Relaxed structures: Pm-3m KZnF3(110) on Fd-3m ZnCr2O4(110)

2 cells of KZnF3(110) on 1 of ZnCr2O4(110), with [1-10] along [1-10]; the film is strained by +3.4% and +2.2% in the plane and −2.2% along its normal. The learned potential PET-MAD placed the film on the substrate, for up to three pairs of terminations. DFT then relaxed up to 6 Å on each side of the interface, with the rest of the substrate held and the rest of the film rigid, and the same atoms of each slab alone.

The interface (28 Cr, 42 F, 14 K, 56 O and 28 Zn atoms), relaxed in r2SCAN+rVV10:
168
Lattice="5.899 0 0 0 8.2434 0 0 0 53.76" pbc="T T F"
O 0.013 5.864 6.72
O 0.001 2.295 7.121
Cr 0.004 4.18 7.154
Zn 0.002 7.149 8.139
O 1.529 0.111 8.454
O 4.374 0.111 8.452
Cr 1.342 1.935 8.528
Cr 4.558 1.937 8.525
O 1.392 3.936 8.493
O 4.508 3.94 8.488
Zn 2.95 4.939 8.744
O 2.952 1.991 9.635
Cr 2.953 8.187 9.718
O 5.898 2.176 9.896
Cr 0 4.127 9.983
O 0 6.064 10.02
O 2.95 6.27 10.039
Zn 0 0.934 11.428
Zn 2.949 3.043 11.352
O 1.359 4.211 11.393
O 4.539 4.211 11.392
Cr 1.462 6.216 11.375
Cr 4.438 6.215 11.376
O 1.643 8.156 11.36
O 4.256 8.156 11.36
O 0 6.109 12.703
O 2.95 6.256 12.703
Cr 2.95 0 12.843
Cr 0 4.122 12.843
O 2.95 1.987 12.984
O 0 2.135 12.984
O 1.615 0.074 14.318
O 4.284 0.074 14.318
Cr 1.475 2.061 14.318
Cr 4.424 2.061 14.318
O 1.334 4.048 14.318
O 4.565 4.048 14.318
Zn 2.95 5.152 14.318
Zn 0 7.213 14.318
O 2.95 1.987 15.652
O 0 2.135 15.652
Cr 2.95 0 15.793
Cr 0 4.122 15.793
O 0 6.109 15.933
O 2.95 6.256 15.933
Zn 0 1.03 17.268
Zn 2.95 3.091 17.268
O 1.334 4.196 17.268
O 4.565 4.196 17.268
Cr 1.475 6.183 17.268
Cr 4.424 6.183 17.268
O 1.615 8.17 17.268
O 4.284 8.17 17.268
O 0 6.109 18.602
O 2.95 6.256 18.602
Cr 2.95 0 18.742
Cr 0 4.122 18.742
O 2.95 1.987 18.883
O 0 2.135 18.883
O 1.615 0.074 20.217
O 4.284 0.074 20.217
Cr 1.475 2.061 20.217
Cr 4.424 2.061 20.217
O 1.334 4.048 20.217
O 4.565 4.048 20.217
Zn 2.95 5.152 20.217
Zn 0 7.213 20.217
O 2.95 1.987 21.551
O 0 2.135 21.551
Cr 2.95 0 21.692
Cr 0 4.122 21.692
O 0 6.109 21.832
O 2.95 6.256 21.832
Zn 5.896 0.99 23.158
Zn 2.948 3.079 23.157
O 1.338 4.194 23.153
O 4.555 4.196 23.151
Cr 1.473 6.197 23.16
Cr 4.424 6.195 23.159
O 1.623 8.166 23.163
O 4.273 8.165 23.166
O 0 6.093 24.481
O 2.949 6.27 24.499
Cr 5.895 4.123 24.576
Cr 2.945 0.004 24.718
O 2.947 2.001 24.798
O 5.885 2.138 24.778
O 1.561 0.113 26.062
O 4.326 0.138 26.076
Cr 1.449 2.003 26.073
Cr 4.428 2.03 26.083
O 1.336 4.041 26.05
O 4.543 4.061 26.075
Zn 2.943 5.189 26.064
Zn 5.893 7.262 26.093
Cr 0.026 4.242 27.38
O 0.009 2.214 27.46
F 2.923 2.151 27.481
O 5.645 6.05 27.653
F 2.606 5.889 27.867
K 3.791 8.04 28.711
Zn 0.925 6.308 29.121
Zn 0.765 1.914 29.196
F 0.869 4.073 29.19
F 1.047 0.006 29.356
K 3.576 4.069 29.379
F 5.111 2.027 30.462
F 2.204 2.129 30.54
F 5.204 6.159 30.543
F 2.233 6.086 30.594
Zn 3.716 2.006 31.935
Zn 3.751 6.179 31.928
K 0.751 4.126 31.967
F 3.752 4.079 31.987
K 0.779 8.186 31.992
F 3.704 8.226 31.951
F 2.262 2.031 33.33
F 5.211 2.031 33.33
F 2.262 6.153 33.33
F 5.211 6.153 33.33
Zn 0.787 2.031 34.725
F 0.787 4.092 34.725
K 3.736 4.092 34.725
Zn 0.787 6.153 34.725
F 0.787 8.213 34.725
K 3.736 8.213 34.725
F 2.262 2.031 36.119
F 5.211 2.031 36.119
F 2.262 6.153 36.119
F 5.211 6.153 36.119
Zn 3.736 2.031 37.513
K 0.787 4.092 37.513
F 3.736 4.092 37.513
Zn 3.736 6.153 37.513
K 0.787 8.213 37.513
F 3.736 8.213 37.513
F 2.262 2.031 38.908
F 5.211 2.031 38.908
F 2.262 6.153 38.908
F 5.211 6.153 38.908
Zn 0.787 2.031 40.302
F 0.787 4.092 40.302
K 3.736 4.092 40.302
Zn 0.787 6.153 40.302
F 0.787 8.213 40.302
K 3.736 8.213 40.302
F 2.262 2.031 41.696
F 5.211 2.031 41.696
F 2.262 6.153 41.696
F 5.211 6.153 41.696
Zn 3.731 2.032 43.099
K 0.739 4.091 43.063
F 3.768 4.094 43.095
Zn 3.731 6.153 43.099
K 0.739 8.212 43.063
F 3.768 8.216 43.095
F 2.126 2.028 44.307
F 2.126 6.15 44.307
F 5.035 2.031 44.691
F 5.035 6.152 44.691
Zn 0.791 2.034 45.792
F 0.523 4.097 45.811
Zn 0.791 6.155 45.792
F 0.523 8.219 45.811
K 3.477 4.096 45.986
K 3.477 8.217 45.986
F 2.191 2.03 47.031
F 2.191 6.152 47.031

The strained slab of Pm-3m KZnF3(110) alone (42 F, 14 K and 14 Zn atoms), relaxed in r2SCAN+rVV10:
70
Lattice="5.899 0 0 0 8.2434 0 0 0 33.6" pbc="T T F"
F 2.179 2.03 7.294
F 2.178 6.154 7.294
K 3.469 4.092 8.318
K 3.472 8.213 8.321
Zn 0.783 2.031 8.531
F 0.537 4.092 8.525
Zn 0.783 6.152 8.532
F 0.532 8.213 8.524
F 5.021 2.032 9.616
F 5.021 6.152 9.616
F 2.125 2.029 10.015
F 2.125 6.155 10.015
Zn 3.729 2.031 11.214
F 3.767 4.091 11.222
Zn 3.729 6.152 11.214
F 3.769 8.213 11.221
K 0.746 4.092 11.26
K 0.745 8.214 11.261
F 2.259 2.031 12.621
F 5.208 2.031 12.621
F 2.259 6.153 12.621
F 5.208 6.153 12.621
Zn 0.784 2.031 14.015
F 0.784 4.092 14.015
K 3.734 4.092 14.015
Zn 0.784 6.153 14.015
F 0.784 8.214 14.015
K 3.734 8.214 14.015
F 2.259 2.031 15.41
F 5.208 2.031 15.41
F 2.259 6.153 15.41
F 5.208 6.153 15.41
Zn 3.734 2.031 16.804
K 0.784 4.092 16.804
F 3.734 4.092 16.804
Zn 3.734 6.153 16.804
K 0.784 8.214 16.804
F 3.734 8.214 16.804
F 2.259 2.031 18.198
F 5.208 2.031 18.198
F 2.259 6.153 18.198
F 5.208 6.153 18.198
Zn 0.784 2.031 19.593
F 0.784 4.092 19.593
K 3.734 4.092 19.593
Zn 0.784 6.153 19.593
F 0.784 8.214 19.593
K 3.734 8.214 19.593
F 2.259 2.031 20.987
F 5.208 2.031 20.987
F 2.259 6.153 20.987
F 5.208 6.153 20.987
Zn 3.728 2.032 22.39
K 0.736 4.091 22.354
F 3.765 4.094 22.386
Zn 3.728 6.154 22.39
K 0.736 8.213 22.354
F 3.765 8.216 22.386
F 2.123 2.029 23.598
F 2.123 6.15 23.598
F 5.032 2.031 23.981
F 5.032 6.153 23.981
Zn 0.788 2.034 25.082
F 0.52 4.097 25.102
Zn 0.788 6.156 25.082
F 0.52 8.219 25.102
K 3.474 4.096 25.277
K 3.474 8.218 25.277
F 2.189 2.031 26.322
F 2.189 6.152 26.322
